Relaxed surfaces of NiGa2O4 (Imma)

Miller indices refer to the conventional cell with roughly a = 5.8 Å, b = 5.9 Å, c = 8.3 Å. A slab's termination, or an adsorbate's site, needn't be the most stable one. Unless it was free, the lattice is the bulk crystal's, which may come from another functional.

A (001) slab with OH added as an adsorbate (8 Ga, 1 H, 4 Ni and 17 O atoms, net moment 1 μB), relaxed in r2SCAN with the first 17 atoms held:
30
Lattice="5.7822 0 0 0 5.9067 0 0 0 22.2394" pbc="T T F"
O 1.309 4.541 5.536
O 4.473 4.541 5.536
Ga 2.891 4.539 6.194
Ga 0 4.538 6.74
O 2.891 0.072 7.691
O 2.891 3.096 7.688
Ni 1.483 1.584 7.785
Ni 4.299 1.584 7.785
O 0 0.183 7.904
O 0 2.985 7.902
Ga 2.891 4.537 8.896
O 1.354 1.584 9.802
O 4.428 1.584 9.802
Ga 0 0.106 9.87
Ga 0 3.06 9.87
O 1.355 4.536 9.938
O 4.428 4.536 9.938
Ga 2.883 1.692 10.883
O 2.874 3.271 11.837
O 0.097 5.846 11.836
O 2.934 0.133 11.867
O 5.734 3.072 11.855
Ni 1.5 4.52 11.918
Ni 4.333 4.535 11.915
Ga 5.748 1.511 13.063
Ga 2.743 0.562 13.761
O 1.791 4.772 13.798
O 1.483 1.795 13.965
O 4.417 0.994 14.142
H 2.004 3.9 14.179

A (001) slab with OH added as an adsorbate (8 Ga, 1 H, 4 Ni and 17 O atoms, net moment 1 μB), relaxed in r2SCAN with the first 17 atoms held:
30
Lattice="5.7822 0 0 0 5.9067 0 0 0 22.2394" pbc="T T F"
O 1.309 4.541 5.536
O 4.473 4.541 5.536
Ga 2.891 4.539 6.194
Ga 0 4.538 6.74
O 2.891 0.072 7.691
O 2.891 3.096 7.688
Ni 1.483 1.584 7.785
Ni 4.299 1.584 7.785
O 0 0.183 7.904
O 0 2.985 7.902
Ga 2.891 4.537 8.896
O 1.354 1.584 9.802
O 4.428 1.584 9.802
Ga 0 0.106 9.87
Ga 0 3.06 9.87
O 1.355 4.536 9.938
O 4.428 4.536 9.938
Ga 2.874 1.514 10.91
O 0.094 3.211 11.844
O 0.159 0.017 11.877
O 2.824 3.115 11.899
Ni 1.49 4.553 11.873
O 2.802 5.845 11.886
Ni 4.323 4.583 12.046
Ga 0.163 1.653 13.056
O 4.325 1.342 13.721
Ga 3.067 2.602 13.812
O 3.976 4.224 14.014
O 1.438 2.048 14.237
H 3.647 5.024 14.441

A (001) slab (8 Ga, 4 Ni and 16 O atoms), relaxed in r2SCAN with the first 17 atoms held:
28
Lattice="5.7822 0 0 0 5.9067 0 0 0 22.2394" pbc="T T F"
O 1.309 4.541 5.536
O 4.473 4.541 5.536
Ga 2.891 4.539 6.194
Ga 0 4.538 6.74
O 2.891 0.072 7.691
O 2.891 3.096 7.688
Ni 1.483 1.584 7.785
Ni 4.299 1.584 7.785
O 0 0.183 7.904
O 0 2.985 7.902
Ga 2.891 4.537 8.896
O 1.354 1.584 9.802
O 4.428 1.584 9.802
Ga 0 0.106 9.87
Ga 0 3.06 9.87
O 1.355 4.536 9.938
O 4.428 4.536 9.938
Ga 2.891 1.585 10.844
O 0.001 0.032 11.837
O 5.78 3.139 11.839
O 2.887 0.142 12.05
Ni 1.482 4.536 11.956
Ni 4.299 4.541 11.955
O 2.894 3.024 12.052
Ga 5.781 1.585 12.997
Ga 2.89 1.581 13.547
O 4.473 1.546 14.202
O 1.307 1.614 14.202

A (001) slab (8 Ga, 4 Ni and 16 O atoms), relaxed in HSE06+D4 with the first 17 atoms held:
28
Lattice="5.7822 0 0 0 5.9067 0 0 0 22.2394" pbc="T T F"
O 1.309 4.541 5.536
O 4.473 4.541 5.536
Ga 2.891 4.539 6.194
Ga 0 4.538 6.74
O 2.891 0.072 7.691
O 2.891 3.096 7.688
Ni 1.483 1.584 7.785
Ni 4.299 1.584 7.785
O 0 0.183 7.904
O 0 2.985 7.902
Ga 2.891 4.537 8.896
O 1.354 1.584 9.802
O 4.428 1.584 9.802
Ga 0 0.106 9.87
Ga 0 3.06 9.87
O 1.355 4.536 9.938
O 4.428 4.536 9.938
Ga 2.891 1.583 10.825
O 0 0.031 11.826
O 0 3.135 11.826
Ni 1.482 4.537 11.948
Ni 4.3 4.537 11.948
O 2.891 0.147 12.029
O 2.891 3.02 12.03
Ga 0 1.583 12.971
Ga 2.891 1.584 13.512
O 1.311 1.583 14.165
O 4.471 1.583 14.165

A (001) slab with OH added as an adsorbate (8 Ga, 1 H, 4 Ni and 17 O atoms, net moment 1 μB), relaxed in HSE06+D4 with the first 17 atoms held:
30
Lattice="5.7822 0 0 0 5.9067 0 0 0 22.2394" pbc="T T F"
O 1.309 4.541 5.536
O 4.473 4.541 5.536
Ga 2.891 4.539 6.194
Ga 0 4.538 6.74
O 2.891 0.072 7.691
O 2.891 3.096 7.688
Ni 1.483 1.584 7.785
Ni 4.299 1.584 7.785
O 0 0.183 7.904
O 0 2.985 7.902
Ga 2.891 4.537 8.896
O 1.354 1.584 9.802
O 4.428 1.584 9.802
Ga 0 0.106 9.87
Ga 0 3.06 9.87
O 1.355 4.536 9.938
O 4.428 4.536 9.938
Ga 2.871 1.517 10.895
O 0.12 3.219 11.831
O 2.786 5.84 11.845
O 0.184 0.007 11.861
O 2.814 3.123 11.876
Ni 1.496 4.555 11.85
Ni 4.325 4.586 12.037
Ga 0.175 1.65 13.026
O 4.333 1.34 13.661
Ga 3.079 2.59 13.782
O 3.969 4.213 13.999
O 1.453 2.037 14.197
H 3.649 5.003 14.442

A (001) slab with H added as an adsorbate (8 Ga, 1 H, 4 Ni and 16 O atoms, net moment 0.7 μB), relaxed in RPBE with the first 17 atoms held:
29
Lattice="5.911 0 0 0 6.0476 0 0 0 22.4163" pbc="T T F"
O 1.343 4.646 5.523
O 4.568 4.646 5.523
Ga 2.956 4.645 6.198
Ga 0 4.645 6.743
O 2.956 0.069 7.73
O 2.956 3.171 7.73
Ni 1.513 1.621 7.842
Ni 4.398 1.621 7.842
O 0 0.193 7.947
O 0 3.05 7.946
Ga 2.956 4.643 8.957
O 1.384 1.621 9.888
O 4.527 1.621 9.888
Ga 0 0.109 9.958
Ga 0 3.133 9.959
O 1.384 4.644 10.029
O 4.527 4.644 10.029
Ga 2.961 1.622 10.926
O 5.897 0.039 12.03
O 5.896 3.198 12.029
Ni 1.506 4.643 12.177
Ni 4.387 4.644 12.178
O 2.954 0.226 12.288
O 2.952 3.024 12.287
Ga 0.056 1.619 13.087
Ga 2.814 1.624 13.644
O 4.509 1.625 14.404
O 1.253 1.623 14.507
H 4.805 1.629 15.325

A (001) slab with H added as an adsorbate (8 Ga, 1 H, 4 Ni and 16 O atoms, net moment 1 μB), relaxed in RPBE with the first 17 atoms held:
29
Lattice="5.911 0 0 0 6.0476 0 0 0 22.4163" pbc="T T F"
O 1.343 4.646 5.523
O 4.568 4.646 5.523
Ga 2.956 4.645 6.198
Ga 0 4.645 6.743
O 2.956 0.069 7.73
O 2.956 3.171 7.73
Ni 1.513 1.621 7.842
Ni 4.398 1.621 7.842
O 0 0.193 7.947
O 0 3.05 7.946
Ga 2.956 4.643 8.957
O 1.384 1.621 9.888
O 4.527 1.621 9.888
Ga 0 0.109 9.958
Ga 0 3.133 9.959
O 1.384 4.644 10.029
O 4.527 4.644 10.029
Ga 2.96 1.617 10.948
O 0.006 0.031 11.965
O 5.905 3.227 11.974
Ni 1.522 4.649 12.073
Ni 4.419 4.647 12.113
O 2.965 0.134 12.169
O 2.955 3.083 12.178
Ga 5.906 1.622 13.185
H 4.477 4.638 13.547
Ga 2.962 1.618 13.712
O 1.349 1.598 14.386
O 4.567 1.608 14.405

A (001) slab with H added as an adsorbate (8 Ga, 1 H, 4 Ni and 16 O atoms, net moment 0.7 μB), relaxed in RPBE with the first 17 atoms held:
29
Lattice="5.911 0 0 0 6.0476 0 0 0 22.4163" pbc="T T F"
O 1.343 4.646 5.523
O 4.568 4.646 5.523
Ga 2.956 4.645 6.198
Ga 0 4.645 6.743
O 2.956 0.069 7.73
O 2.956 3.171 7.73
Ni 1.513 1.621 7.842
Ni 4.398 1.621 7.842
O 0 0.193 7.947
O 0 3.05 7.946
Ga 2.956 4.643 8.957
O 1.384 1.621 9.888
O 4.527 1.621 9.888
Ga 0 0.109 9.958
Ga 0 3.133 9.959
O 1.384 4.644 10.029
O 4.527 4.644 10.029
Ga 2.949 1.614 10.924
O 0.02 0.052 12.029
O 0.013 3.21 12.029
Ni 1.524 4.645 12.176
Ni 4.404 4.651 12.176
O 2.948 0.201 12.28
O 2.962 3.002 12.288
Ga 5.863 1.637 13.088
Ga 3.084 1.599 13.639
O 1.404 1.799 14.444
O 4.653 1.539 14.49
H 1.143 1.308 15.241

A (001) slab (8 Ga, 4 Ni and 16 O atoms), relaxed in RPBE with the first 17 atoms held:
28
Lattice="5.911 0 0 0 6.0476 0 0 0 22.4163" pbc="T T F"
O 1.343 4.646 5.523
O 4.568 4.646 5.523
Ga 2.956 4.645 6.198
Ga 0 4.645 6.743
O 2.956 0.069 7.73
O 2.956 3.171 7.73
Ni 1.513 1.621 7.842
Ni 4.398 1.621 7.842
O 0 0.193 7.947
O 0 3.05 7.946
Ga 2.956 4.643 8.957
O 1.384 1.621 9.888
O 4.527 1.621 9.888
Ga 0 0.109 9.958
Ga 0 3.133 9.959
O 1.384 4.644 10.029
O 4.527 4.644 10.029
Ga 2.955 1.617 10.958
O 0 0.027 11.969
O 0.001 3.217 11.971
Ni 1.513 4.645 12.076
Ni 4.399 4.645 12.077
O 2.955 0.145 12.186
O 2.957 3.09 12.186
Ga 0.001 1.623 13.176
Ga 2.956 1.623 13.718
O 1.344 1.616 14.395
O 4.569 1.619 14.395

A (001) slab (16 Ga, 8 Ni and 32 O atoms), relaxed in r2SCAN+rVV10+U:
56
Lattice="5.7741 0 0 0 5.8957 0 0 0 30.4641" pbc="T T F"
O 1.308 4.481 6.778
O 4.467 4.481 6.778
Ga 2.887 4.479 7.444
Ga 0 4.477 7.981
O 2.887 0.013 8.93
O 2.887 3.045 8.928
Ni 1.494 1.529 9.031
Ni 4.28 1.529 9.031
O 0 0.141 9.131
O 0 2.917 9.129
Ga 2.887 4.475 10.145
Ga 0 0.065 11.075
O 1.38 1.528 11.078
O 4.394 1.528 11.078
Ga 0 2.991 11.075
O 1.331 4.476 11.147
O 4.443 4.476 11.147
Ga 2.887 1.528 12.21
O 0 0.027 13.047
O 0 3.028 13.047
Ni 1.429 4.475 13.181
Ni 4.345 4.475 13.181
O 2.887 0.011 13.277
O 2.887 3.045 13.277
Ga 0 1.528 14.131
Ga 2.887 0.053 15.232
O 1.528 1.527 15.235
O 4.247 1.527 15.235
Ga 2.887 3.001 15.232
O 1.527 4.475 15.229
O 4.247 4.475 15.229
Ga 0 4.474 16.334
O 2.887 0.096 17.187
O 2.887 2.957 17.187
Ni 1.429 1.526 17.284
Ni 4.345 1.526 17.284
O 0 0.078 17.417
O 0 2.974 17.417
Ga 2.887 4.474 18.254
O 1.331 1.526 19.317
O 4.443 1.526 19.317
Ga 0 0.041 19.39
Ga 0 3.011 19.39
O 1.381 4.474 19.387
O 4.394 4.474 19.387
Ga 2.887 1.525 20.318
O 0 3.085 21.335
O 0 5.861 21.335
Ni 1.494 4.473 21.434
Ni 4.28 4.473 21.434
O 2.887 0.093 21.535
O 2.887 2.956 21.535
Ga 0 1.525 22.485
Ga 2.887 1.525 23.02
O 1.308 1.524 23.687
O 4.466 1.524 23.687

A (110) slab (24 Ga, 12 Ni and 48 O atoms), relaxed in r2SCAN+rVV10+U:
84
Lattice="8.237 0 0 0 8.2522 0 0 0 26.3557" pbc="T T F"
O 1.908 1.944 7.907
O 6.348 2.17 7.905
Ga 2.363 3.68 7.878
O 0.396 4.032 7.87
O 2.255 6.153 7.903
Ni 6.165 4.109 7.985
O 4.1 4.186 8.048
O 5.977 6 8.01
Ni 2.102 8.211 8.046
O 4.085 8.19 7.993
Ga 8.186 2.008 8.145
O 0.135 0.134 8.162
Ga 4.176 6.325 8.152
Ga 5.24 1.032 8.909
Ga 0.976 5.406 9.02
O 2.175 4.081 9.927
Ga 8.211 0.006 10.041
O 6.124 4.126 10.03
Ni 6.163 6.194 10.028
O 0.042 2.026 10.107
Ni 2.081 1.976 10.096
O 4.132 2.118 10.111
Ga 4.191 4.105 10.101
O 4.12 6.078 10.112
O 1.98 8.226 10.084
O 6.266 8.244 10.092
O 8.179 6.277 10.19
Ga 7.159 3.078 11.153
Ga 3.041 7.179 11.157
O 2.181 2.045 12.108
Ga 4.141 2.006 12.122
O 4.118 4.009 12.079
Ni 2.061 4.068 12.11
O 6.281 6.174 12.116
Ni 6.182 8.219 12.126
O 8.232 8.151 12.087
O 4.135 0.017 12.21
O 6.082 2.001 12.205
O 0.023 4.154 12.219
O 1.947 6.084 12.174
Ga 8.228 6.159 12.174
Ga 1.093 0.963 13.172
Ga 5.212 5.098 13.181
O 4.141 1.906 14.134
O 1.963 4.059 14.148
O 0.016 6.044 14.143
Ni 6.179 1.993 14.243
O 6.299 4.015 14.245
Ga 0.023 4.055 14.231
Ni 2.063 6.094 14.228
O 2.163 8.139 14.237
Ga 4.109 8.154 14.179
O 6.065 8.229 14.179
O 0 2.051 14.274
O 4.114 6.161 14.266
Ga 3.041 2.983 15.2
Ga 7.159 7.134 15.196
O 0.014 3.943 16.242
O 4.16 4.035 16.246
O 4.061 8.036 16.163
O 0.002 8.235 16.241
O 2.006 1.934 16.323
Ga 0.073 1.955 16.252
Ni 6.2 4.085 16.257
O 2.147 6.069 16.261
Ga 4.092 6.055 16.312
O 6.098 6.087 16.269
Ni 2.044 8.119 16.326
O 6.293 1.98 16.426
Ga 5.095 0.654 17.333
Ga 1.122 5.029 17.444
Ga 4.067 4.053 18.208
O 4.253 5.927 18.191
Ga 0.057 7.988 18.201
O 1.858 0.061 18.343
O 8.218 1.875 18.304
Ni 6.22 6.102 18.307
Ni 2.047 1.952 18.367
O 2.23 3.89 18.448
O 6.027 4.117 18.446
O 8.204 6.123 18.36
O 6.373 8.16 18.45
O 4.514 2.029 18.483
Ga 6.482 2.38 18.476

A (121) slab (40 Ga, 20 Ni and 80 O atoms), relaxed in r2SCAN+rVV10+U:
140
Lattice="10.0593 0 0 3.4305 11.1436 0 0 0 26.4874" pbc="T T F"
Ni 4.36 3.261 7.226
O 5.172 1.581 7.524
O 7.067 6.895 7.48
O 7.715 9.905 7.469
O 5.961 4.144 7.591
O 11.055 4.164 7.611
O 10.309 1.405 7.725
O 12.092 7.03 7.715
O 12.734 9.764 7.667
Ga 9.446 4.639 8.228
Ni 2.547 5.284 8.244
Ga 8.008 8.277 8.153
Ga 11.099 10.158 8.224
Ni 4.31 10.786 8.244
Ga 1.568 2.486 8.347
Ga 6.637 2.498 8.306
Ga 3.397 8.093 8.325
Ga 4.293 0.211 8.504
Ga 6.07 5.802 8.502
O 3.258 3.413 8.748
O 5.001 8.973 8.75
O 7.485 0.748 8.847
O 8.315 3.315 8.766
O 9.94 8.881 8.753
O 2.531 0.763 8.907
O 4.268 6.246 8.893
O 9.301 6.249 8.963
Ni 9.265 1.618 9.437
Ni 10.976 7.235 9.411
O 5.939 2.626 10.109
O 1.851 5.504 10.13
O 7.617 8.211 10.069
O 3.55 11.086 10.137
O 0.896 2.632 10.167
O 6.886 5.468 10.18
O 2.618 8.186 10.158
O 8.593 11.086 10.17
Ga 4.161 3.153 10.424
Ga 5.829 8.732 10.374
Ga 1.719 0.877 10.738
Ni 7.604 3.669 10.748
Ga 3.447 6.455 10.72
Ga 8.448 6.483 10.703
Ni 9.283 9.239 10.699
Ga 6.727 0.895 10.77
Ga 11.014 4.233 11.143
Ga 12.736 9.781 11.124
O 8.331 1.851 11.276
O 10.043 7.445 11.269
O 3.303 1.831 11.37
O 4.209 4.732 11.4
O 9.229 4.724 11.411
O 5.019 7.391 11.368
O 5.917 10.313 11.4
O 10.94 10.303 11.368
Ni 4.228 0.106 11.968
Ni 5.954 5.68 11.965
O 0.936 1.058 12.588
O 5.955 1.052 12.599
O 6.862 3.963 12.623
O 2.65 6.622 12.58
O 7.678 6.63 12.574
O 8.584 9.545 12.615
O 1.836 3.935 12.727
O 3.547 9.507 12.722
Ga 9.22 1.592 12.907
Ga 10.932 7.163 12.875
Ga 3.43 4.905 13.243
Ga 8.46 4.905 13.243
Ni 4.287 7.69 13.236
Ga 5.145 10.477 13.243
Ga 10.175 10.477 13.243
Ni 2.574 2.121 13.251
Ga 5.988 2.648 13.611
Ga 7.699 8.219 13.58
O 3.313 0.304 13.765
O 5.024 5.876 13.759
O 8.336 0.266 13.872
O 4.21 3.189 13.907
O 9.242 3.18 13.913
O 10.058 5.848 13.864
O 5.924 8.753 13.899
O 10.965 8.759 13.888
Ni 10.966 4.131 14.522
Ni 12.691 9.705 14.519
O 1.842 2.42 15.118
O 2.652 5.079 15.086
O 7.691 5.087 15.076
O 3.557 7.98 15.117
O 4.374 10.641 15.087
O 9.41 10.651 15.118
O 6.876 2.366 15.218
O 8.588 7.96 15.211
Ga 5.905 5.578 15.344
Ga 4.184 0.03 15.363
Ni 9.315 6.142 15.738
Ga 5.141 8.934 15.749
Ga 10.193 8.916 15.717
Ni 7.637 0.572 15.788
Ga 8.471 3.328 15.783
Ga 3.413 3.356 15.767
Ga 1.032 1.079 16.113
Ga 2.699 6.658 16.062
O 4.243 1.625 16.329
O 10.034 4.343 16.306
O 5.964 7.179 16.32
O 11.757 9.869 16.317
O 9.303 1.6 16.417
O 5.009 4.307 16.357
O 10.98 7.185 16.378
O 6.741 9.868 16.35
Ni 7.654 8.193 17.05
Ni 5.944 2.576 17.076
O 7.619 3.562 17.523
O 2.592 3.565 17.594
O 4.33 9.048 17.58
O 9.434 9.063 17.639
O 1.86 0.837 17.737
O 6.98 0.93 17.734
O 3.602 6.398 17.739
O 8.604 6.496 17.721
Ga 10.85 4.009 17.985
Ga 12.627 9.6 17.983
Ga 5.293 7.325 18.139
Ga 3.463 1.718 18.162
Ni 4.314 4.527 18.243
Ga 10.283 7.313 18.181
Ni 5.98 10.168 18.242
Ga 8.912 1.533 18.334
Ga 7.473 5.172 18.259
Ga 9.251 10.797 18.263
O 4.186 0.047 18.82
O 4.827 2.782 18.772
O 6.611 8.406 18.762
O 5.864 5.647 18.876
O 10.958 5.667 18.896
O 9.853 2.915 19.006
O 11.748 8.23 18.963
O 12.636 11.049 19.018
Ni 2.5 6.55 19.261

A (001) slab (24 Ga, 12 Ni and 48 O atoms), relaxed in r2SCAN+rVV10+U with the first 34 atoms held:
84
Lattice="5.7741 0 0 0 5.8957 0 0 0 38.7012" pbc="T T F"
Ga 2.887 0 15.232
O 1.529 1.474 15.237
O 4.245 1.474 15.237
Ga 2.887 2.948 15.232
O 1.529 4.422 15.227
O 4.245 4.422 15.227
Ga 0 4.422 16.326
O 2.887 0.04 17.185
O 2.887 2.908 17.185
Ni 1.444 1.474 17.291
Ni 4.331 1.474 17.291
O 0 0.04 17.398
O 0 2.908 17.398
Ga 2.887 4.422 18.257
O 1.358 1.474 19.346
O 4.416 1.474 19.346
Ga 0 0 19.351
Ga 0 2.948 19.351
O 1.358 4.422 19.356
O 4.416 4.422 19.356
Ga 2.887 1.474 20.444
O 0 2.987 21.303
O 0 5.856 21.303
Ni 1.444 4.422 21.41
Ni 4.331 4.422 21.41
O 2.887 2.987 21.516
O 2.887 5.856 21.516
Ga 0 1.474 22.376
Ga 2.887 0 23.469
O 1.529 1.474 23.474
O 4.245 1.474 23.474
Ga 2.887 2.948 23.469
O 1.529 4.422 23.464
O 4.245 4.422 23.464
O 1.308 4.436 6.782
O 4.466 4.436 6.782
Ga 2.887 4.428 7.447
Ga 0 4.431 7.984
O 2.887 2.996 8.93
O 2.887 5.86 8.933
Ni 1.494 1.48 9.032
Ni 4.28 1.48 9.032
O 0 0.093 9.132
O 0 2.869 9.13
Ga 2.887 4.427 10.148
Ga 0 0.017 11.077
O 1.38 1.479 11.078
O 4.394 1.479 11.078
Ga 0 2.942 11.076
O 1.331 4.427 11.148
O 4.443 4.427 11.148
Ga 2.887 1.477 12.21
O 0 2.977 13.05
O 0 5.873 13.049
Ni 1.429 4.425 13.18
Ni 4.345 4.425 13.18
O 2.887 2.994 13.278
O 2.887 5.855 13.277
Ga 0 1.477 14.135
Ga 0 4.424 24.567
O 2.887 0.046 25.424
O 2.887 2.907 25.424
Ni 1.429 1.476 25.521
Ni 4.345 1.476 25.521
O 0 0.028 25.651
O 0 2.925 25.652
Ga 2.887 4.425 26.491
O 1.331 1.478 27.553
O 4.443 1.478 27.553
Ga 0 2.964 27.624
O 1.38 4.427 27.623
O 4.394 4.427 27.623
Ga 0 5.889 27.625
Ga 2.887 1.478 28.553
O 0 3.04 29.569
O 0 5.816 29.571
Ni 1.494 4.427 29.669
Ni 4.28 4.427 29.669
O 2.887 0.047 29.77
O 2.887 2.911 29.768
Ga 0 1.482 30.718
Ga 2.887 1.479 31.254
O 1.308 1.486 31.919
O 4.466 1.486 31.919

A (110) slab (40 Ga, 20 Ni and 80 O atoms), relaxed in r2SCAN+rVV10+U with the first 54 atoms held:
140
Lattice="8.237 0 0 0 8.2522 0 0 0 34.6061" pbc="T T F"
O 4.124 1.917 14.148
O 0.005 6.044 14.148
Ni 6.178 1.977 14.209
Ga 0 4.04 14.209
O 6.284 4.012 14.237
O 1.953 4.068 14.181
Ni 2.059 6.103 14.209
O 2.166 8.138 14.237
Ga 4.119 8.166 14.209
O 6.071 8.195 14.181
O 8.232 2.037 14.27
O 4.113 6.163 14.27
Ga 3.025 2.987 15.24
Ga 7.144 7.113 15.24
O 6.284 1.962 16.244
O 8.232 3.937 16.211
O 2.166 6.089 16.244
O 4.113 8.064 16.211
Ga 0 1.934 16.272
O 1.953 1.906 16.299
Ni 6.178 3.997 16.272
O 4.124 4.057 16.333
O 6.071 6.032 16.299
Ga 4.119 6.06 16.272
Ni 2.059 8.123 16.272
O 0.005 8.183 16.333
Ga 5.212 0.881 17.303
Ga 1.093 5.007 17.303
O 0.005 1.831 18.273
Ni 2.059 1.891 18.334
Ga 4.119 3.954 18.334
O 6.071 3.983 18.307
O 4.124 5.958 18.273
Ni 6.178 6.017 18.334
Ga 0 8.08 18.334
O 1.953 8.109 18.307
O 4.113 1.951 18.395
O 2.166 3.926 18.362
O 8.232 6.077 18.395
O 6.284 8.052 18.362
Ga 7.144 2.901 19.366
Ga 3.025 7.027 19.366
O 4.113 3.852 20.336
O 8.232 7.978 20.336
Ga 4.119 1.848 20.397
O 6.071 1.82 20.425
O 2.166 1.877 20.369
Ni 2.059 3.911 20.397
O 1.953 5.946 20.425
Ga 0 5.974 20.397
O 6.284 6.003 20.369
Ni 6.178 8.037 20.397
O 0.005 3.971 20.458
O 4.124 8.097 20.458
O 1.903 1.943 7.903
O 6.345 2.17 7.907
Ga 2.358 3.679 7.875
O 0.397 4.033 7.87
O 2.253 6.155 7.905
Ni 6.158 4.108 7.985
O 5.971 5.999 8.007
Ni 2.099 8.211 8.048
O 4.082 8.192 7.994
Ga 8.183 2.006 8.144
O 4.094 4.185 8.052
O 0.132 0.132 8.164
Ga 4.171 6.327 8.154
Ga 5.236 1.033 8.913
Ga 0.978 5.406 9.024
O 2.17 4.081 9.931
Ga 8.208 0.005 10.043
O 6.118 4.127 10.028
Ni 6.16 6.193 10.023
O 0.039 2.025 10.106
Ni 2.077 1.977 10.097
O 4.126 2.117 10.113
Ga 4.184 4.105 10.104
O 4.116 6.08 10.114
O 1.978 8.227 10.088
O 6.262 8.243 10.092
O 8.176 6.276 10.19
Ga 7.153 3.075 11.146
Ga 3.041 7.183 11.163
O 2.175 2.049 12.11
Ga 4.131 2.006 12.13
O 4.11 4.011 12.081
Ni 2.058 4.068 12.124
O 6.277 6.17 12.107
Ni 6.177 8.211 12.127
O 8.231 8.151 12.085
O 4.13 0.017 12.227
O 6.071 1.995 12.186
O 0.019 4.152 12.216
O 1.94 6.084 12.173
Ga 8.22 6.163 12.175
Ga 1.089 0.966 13.174
Ga 5.212 5.096 13.176
Ga 1.093 0.792 21.43
Ga 5.208 4.923 21.432
O 4.138 1.736 22.39
O 1.952 3.894 22.42
O 0.012 5.871 22.379
Ga 4.101 7.977 22.431
O 6.059 8.057 22.433
Ni 6.177 1.821 22.482
O 8.229 1.877 22.525
O 6.294 3.84 22.496
Ga 0.013 3.883 22.476
Ni 2.059 5.93 22.479
O 4.113 5.99 22.521
O 2.159 7.971 22.499
Ga 7.16 6.958 23.444
Ga 3.034 2.813 23.46
O 4.058 7.865 24.416
Ga 0.066 1.783 24.503
O 0.007 3.771 24.493
O 4.158 3.863 24.5
Ni 6.196 3.911 24.509
O 2.144 5.898 24.514
O 6.097 5.914 24.518
O 8.234 8.061 24.492
O 2 1.762 24.578
Ga 4.089 5.883 24.563
Ni 2.041 7.947 24.583
O 6.289 1.807 24.675
Ga 5.096 0.483 25.582
Ga 1.117 4.856 25.693
O 4.251 5.756 26.442
Ga 4.064 3.883 26.462
Ga 0.052 7.814 26.453
O 8.213 1.703 26.554
Ni 2.04 1.78 26.621
Ni 6.218 5.929 26.559
O 8.201 5.949 26.612
O 1.852 8.141 26.599
O 4.515 1.855 26.735
Ga 6.477 2.209 26.731
O 2.227 3.718 26.699
O 6.022 3.945 26.704
O 6.371 7.986 26.702
